Relaxed point defects in Ca5Ga6O14 (Cmc21)

Each is one defect in a periodic cell, named by the atoms that it adds and removes. Nearby atoms may have rearranged, and its site needn't be the most stable one. Unless it was free, the lattice is the bulk crystal's, which may come from another functional.

One interstitial Cl atom (Ca20ClGa24O56, charge -1), loosely relaxed in r2SCAN:
101
Lattice="0 -11.2692 0 11.4901 0 0 5.745 -5.6346 10.4729" pbc="T T T"
Ca 11.493 -10.939 0.077
Ca 1.617 -7.705 0.481
Ca 9.878 -7.705 0.482
Ca 4.161 -2.039 0.454
Ca 7.331 -2.039 0.455
O 5.746 -11.419 1.101
O 11.492 -6.118 1.107
O 11.492 -9.052 1.397
O 5.745 -3.406 1.37
O 2.675 -11.538 1.558
O 8.815 -11.537 1.559
O 3.073 -5.912 1.587
O 8.421 -5.912 1.589
Cl 11.49 -3.365 1.592
O 3.3 -8.751 1.69
O 8.194 -8.751 1.69
O 5.747 -6.902 1.777
O 2.697 -3.027 1.773
O 8.793 -3.029 1.775
O 11.49 -11.945 2.275
Ga 7.398 -7.251 2.47
Ga 4.095 -7.25 2.469
Ga 1.635 -1.594 2.48
Ga 9.853 -1.594 2.48
Ga 2.788 -10.161 2.799
Ga 8.703 -10.16 2.8
Ga 2.971 -4.515 2.828
Ga 8.519 -4.516 2.83
Ga 5.746 -11.285 2.909
Ga 11.492 -5.673 2.875
Ga 11.491 -9.04 3.214
Ga 5.743 -3.411 3.19
O 5.746 -12.935 3.82
O 4.292 -10.543 3.81
O 7.199 -10.542 3.81
O 10.017 -4.953 3.816
O 12.966 -4.954 3.817
O 11.492 -7.302 3.863
O 9.998 -9.787 4.032
O 12.984 -9.786 4.031
O 4.327 -4.269 4.023
O 7.159 -4.27 4.021
O 9.601 -12.986 4.297
O 13.382 -12.985 4.296
O 3.92 -7.334 4.28
O 7.574 -7.333 4.281
Ca 11.492 -11.619 5.101
Ca 3.932 -12.422 5.192
Ca 7.561 -12.422 5.192
Ca 9.669 -6.807 5.179
Ca 13.315 -6.808 5.18
Ca 5.746 -5.945 5.235
Ca 4.106 -9.217 5.692
Ca 7.391 -9.217 5.692
Ca 9.845 -3.595 5.682
Ca 13.141 -3.595 5.681
O 5.748 -11.161 6.343
O 11.493 -5.495 6.334
O 11.493 -13.545 6.576
O 5.748 -7.904 6.62
O 8.776 -10.961 6.823
O 14.21 -10.961 6.823
O 8.429 -5.343 6.835
O 14.555 -5.343 6.836
O 8.205 -13.79 6.932
O 14.779 -13.79 6.932
O 9.031 -8.15 6.931
O 13.956 -8.15 6.933
O 11.494 -10.036 6.978
O 5.747 -4.374 7.024
Ga 7.395 -15.285 7.712
Ga 15.589 -15.285 7.713
Ga 9.852 -9.656 7.681
Ga 13.135 -9.657 7.683
Ga 8.685 -12.369 8.032
Ga 14.3 -12.369 8.032
Ga 8.541 -6.746 8.049
Ga 14.446 -6.746 8.05
Ga 11.494 -5.609 8.137
Ga 5.747 -11.287 8.151
Ga 11.494 -13.506 8.394
Ga 5.749 -7.908 8.443
O 10.044 -6.354 9.045
O 12.943 -6.355 9.046
O 11.494 -15.236 9.064
O 7.209 -12.008 9.066
O 15.776 -12.009 9.066
O 5.746 -9.651 9.051
O 10.058 -12.66 9.192
O 12.927 -12.658 9.193
O 7.197 -7.071 9.242
O 15.793 -7.067 9.241
O 7.583 -15.228 9.52
O 15.401 -15.226 9.521
O 9.674 -9.573 9.494
O 13.311 -9.573 9.496
Ca 9.658 -15.754 10.426
Ca 13.327 -15.756 10.427
Ca 7.623 -10.122 10.441
Ca 15.36 -10.123 10.443
Ca 11.491 -10.962 10.465

One interstitial Cl atom (Ca20ClGa24O56, charge +1), loosely relaxed in r2SCAN:
101
Lattice="0 -11.2692 0 11.4901 0 0 5.745 -5.6346 10.4729" pbc="T T T"
Ca 1.704 -7.709 0.442
Ca 9.957 -7.7 0.453
Ca 4.157 -2.085 0.508
Ca 7.42 -2.064 0.472
O 5.768 -11.403 1.115
O 11.513 -5.771 1.09
O 11.562 -9.022 1.352
O 5.809 -3.419 1.404
O 2.75 -11.599 1.62
O 8.791 -11.586 1.594
O 8.298 -8.791 1.648
O 3.104 -5.943 1.575
O 8.467 -5.898 1.598
O 9.168 -3.094 1.6
O 3.315 -8.783 1.677
O 5.736 -6.967 1.726
O 2.48 -3.147 1.709
O 11.545 -1.199 1.788
Ga 7.416 -7.31 2.235
Ga 9.899 -1.589 2.449
Ga 4.095 -7.292 2.464
Ga 1.681 -1.638 2.479
Ga 8.685 -4.436 2.748
Ga 2.799 -10.165 2.803
Ga 8.699 -10.199 2.819
Ga 2.981 -4.558 2.803
Ga 5.721 -11.238 2.914
Ga 11.539 -5.64 2.89
Ga 11.496 -9.049 3.162
Ga 5.77 -3.338 3.213
O 5.64 -12.881 3.824
O 4.289 -10.495 3.836
O 7.192 -10.518 3.829
O 11.437 -7.299 3.787
O 13.005 -4.964 3.842
O 10.122 -4.86 3.82
O 10.072 -9.892 3.965
O 12.954 -9.826 4.001
O 4.373 -4.274 3.969
O 7.45 -3.717 4.004
O 7.62 -7.61 4.136
O 13.329 -12.986 4.292
O 9.697 -12.91 4.257
O 3.781 -7.364 4.26
Cl 7.329 -5.857 4.402
Ca 7.556 -12.488 5.111
Ca 3.876 -12.387 5.209
Ca 11.503 -11.561 5.228
Ca 13.204 -6.898 5.179
Ca 9.811 -6.755 5.293
Ca 4.973 -5.909 5.577
Ca 4.05 -9.258 5.717
Ca 13.087 -3.589 5.704
Ca 9.825 -3.499 5.671
Ca 7.307 -9.324 5.812
O 5.725 -11.133 6.337
O 11.559 -5.585 6.36
O 11.481 -13.522 6.622
O 5.663 -7.892 6.607
O 14.126 -10.968 6.833
O 8.773 -10.933 6.833
O 14.73 -13.786 6.944
O 8.184 -13.739 6.912
O 8.962 -8.115 6.924
O 13.941 -8.141 6.946
O 14.619 -5.342 6.861
O 11.459 -9.922 6.984
O 8.617 -5.232 6.957
O 5.756 -4.314 7.087
Ga 7.437 -15.241 7.731
Ga 9.813 -9.602 7.702
Ga 13.102 -9.629 7.715
Ga 15.596 -15.201 7.78
Ga 8.685 -12.347 8.026
Ga 14.248 -12.363 8.055
Ga 5.75 -11.295 8.138
Ga 14.419 -6.756 8.081
Ga 8.552 -6.708 8.077
Ga 11.473 -5.654 8.17
Ga 11.466 -13.528 8.444
Ga 5.731 -7.886 8.435
O 15.776 -12.026 9.035
O 5.778 -9.633 9.038
O 11.484 -15.271 9.065
O 7.19 -12.023 9.058
O 10.067 -6.444 9.097
O 12.94 -6.37 9.078
O 10.028 -12.663 9.215
O 12.909 -12.683 9.247
O 7.156 -7 9.199
O 15.772 -7.078 9.251
O 7.615 -15.215 9.54
O 9.647 -9.57 9.517
O 13.313 -9.591 9.519
O 15.399 -15.218 9.567
Ca 9.678 -15.807 10.44
Ca 13.317 -15.782 10.434
Ca 11.444 -10.958 10.444
Ca 7.577 -10.143 10.432
Ca 15.423 -10.128 10.358
Ca 5.786 -16.591 10.452

One interstitial Cl atom (Ca20ClGa24O56, atomic moments summing to 0.9 μB), loosely relaxed in r2SCAN:
101
Lattice="0 -11.2692 0 11.4901 0 0 5.745 -5.6346 10.4729" pbc="T T T"
Ca 5.747 -5.317 0.004
Ca 1.667 -7.713 0.455
Ca 9.827 -7.713 0.456
Ca 4.181 -2.026 0.456
Ca 7.314 -2.026 0.458
O 5.747 -11.417 1.109
O 11.491 -6.077 1.196
O 11.492 -8.993 1.387
O 5.747 -3.401 1.382
Cl 11.492 -3.578 1.532
O 2.694 -11.539 1.567
O 8.801 -11.54 1.567
O 3.058 -5.919 1.582
O 8.432 -5.92 1.583
O 3.31 -8.751 1.689
O 8.184 -8.752 1.691
O 5.746 -6.88 1.794
O 2.693 -3.05 1.751
O 8.8 -3.052 1.752
O 11.492 -12.298 1.965
Ga 4.096 -7.247 2.474
Ga 7.396 -7.249 2.475
Ga 1.717 -1.612 2.476
Ga 9.779 -1.614 2.476
Ga 2.808 -10.154 2.801
Ga 8.689 -10.155 2.802
Ga 2.977 -4.53 2.824
Ga 8.513 -4.531 2.825
Ga 5.747 -11.282 2.917
Ga 11.492 -5.668 3
Ga 11.493 -9.022 3.212
Ga 5.744 -3.407 3.2
O 5.747 -12.93 3.829
O 4.297 -10.535 3.821
O 7.198 -10.537 3.82
O 9.999 -4.937 3.847
O 12.984 -4.937 3.849
O 11.492 -7.312 3.918
O 10.041 -9.868 3.984
O 12.945 -9.867 3.984
O 4.324 -4.264 4.023
O 7.164 -4.266 4.021
O 9.634 -12.97 4.288
O 13.351 -12.968 4.289
O 3.903 -7.336 4.282
O 7.588 -7.337 4.283
Ca 3.931 -12.411 5.196
Ca 7.563 -12.411 5.195
Ca 11.493 -11.595 5.173
Ca 9.645 -6.778 5.221
Ca 13.337 -6.778 5.222
Ca 5.745 -5.943 5.235
Ca 4.117 -9.212 5.703
Ca 7.376 -9.213 5.702
Ca 9.853 -3.577 5.705
Ca 13.133 -3.576 5.705
O 5.747 -11.163 6.342
O 11.492 -5.456 6.336
O 11.493 -13.514 6.601
O 5.747 -7.892 6.621
O 8.787 -10.956 6.827
O 14.196 -10.955 6.828
O 8.436 -5.334 6.842
O 14.547 -5.334 6.844
O 8.2 -13.776 6.932
O 14.784 -13.777 6.932
O 9.011 -8.144 6.94
O 13.971 -8.143 6.941
O 11.492 -9.998 6.951
O 5.746 -4.394 7.049
Ga 7.399 -15.276 7.707
Ga 15.584 -15.276 7.709
Ga 9.859 -9.638 7.672
Ga 13.124 -9.638 7.674
Ga 8.691 -12.363 8.034
Ga 14.294 -12.363 8.034
Ga 5.747 -11.284 8.15
Ga 8.537 -6.736 8.06
Ga 14.448 -6.736 8.062
Ga 11.493 -5.6 8.136
Ga 11.494 -13.495 8.42
Ga 5.748 -7.906 8.441
O 5.747 -9.65 9.045
O 10.046 -6.35 9.046
O 12.938 -6.352 9.047
O 11.494 -15.23 9.072
O 7.209 -11.999 9.073
O 15.775 -11.999 9.074
O 10.046 -12.66 9.214
O 12.939 -12.658 9.215
O 7.191 -7.066 9.248
O 15.794 -7.069 9.249
O 7.59 -15.224 9.519
O 15.394 -15.224 9.521
O 9.717 -9.553 9.486
O 13.266 -9.552 9.487
Ca 9.67 -15.758 10.428
Ca 13.314 -15.76 10.43
Ca 7.701 -10.091 10.372
Ca 15.284 -10.091 10.373
Ca 5.748 -16.561 10.456
